Relaxed structures: Fm-3m Ir2P(110) on P42/mnm SnO2(110)

3 cells of Ir2P(110) on 3 of SnO2(110), with [1-1-2] along [1-10]; the film is strained by +0.4% and −0.8% in the plane and +0.2% along its normal. The learned potential PET-MAD placed the film on the substrate, for up to three pairs of terminations. DFT then relaxed up to 6 Å on each side of the interface, with the rest of the substrate held and the rest of the film rigid, and the same atoms of each slab alone.

The strained slab of Fm-3m Ir2P(110) alone (36 Ir and 18 P atoms), relaxed in r2SCAN+rVV10:
54
Lattice="0 6.7203 0 -9.6145 0 0 0 0 23.04" pbc="T T F"
P -9.575 0.443 6.64
P -3.165 2.683 6.64
P -6.37 4.923 6.64
Ir -2.358 0.433 6.681
Ir -7.176 0.454 6.68
Ir -5.563 2.673 6.681
Ir -0.766 2.694 6.68
Ir -8.768 4.913 6.681
Ir -3.971 4.934 6.68
Ir -8.775 1.558 8.593
P -6.37 1.562 8.586
Ir -3.964 1.566 8.593
P -9.575 3.803 8.586
Ir -7.169 3.806 8.593
Ir -2.366 3.798 8.593
Ir -5.571 6.039 8.592
P -3.165 6.043 8.586
Ir -0.759 6.046 8.592
P -9.575 0.442 10.546
Ir -7.171 0.442 10.536
Ir -2.363 0.442 10.536
Ir -5.568 2.682 10.536
P -3.165 2.682 10.546
Ir -0.761 2.682 10.536
Ir -8.773 4.922 10.536
P -6.37 4.922 10.546
Ir -3.966 4.922 10.536
Ir -8.773 1.559 12.5
P -6.37 1.562 12.485
Ir -3.967 1.563 12.5
P -9.575 3.803 12.485
Ir -7.172 3.803 12.5
Ir -2.363 3.799 12.5
Ir -5.568 6.039 12.5
P -3.165 6.043 12.485
Ir -0.763 6.043 12.5
Ir -7.171 0.443 14.438
Ir -2.361 0.437 14.437
Ir -5.565 2.677 14.437
Ir -0.761 2.683 14.438
Ir -8.77 4.917 14.437
Ir -3.966 4.923 14.438
P -9.572 0.442 14.471
P -3.163 2.682 14.471
P -6.368 4.922 14.471
Ir -8.779 1.543 16.36
P -6.367 1.564 16.381
Ir -3.948 1.586 16.361
P -9.572 3.804 16.381
Ir -7.153 3.826 16.361
Ir -2.369 3.784 16.36
Ir -5.574 6.024 16.36
P -3.163 6.044 16.381
Ir -0.743 6.066 16.361
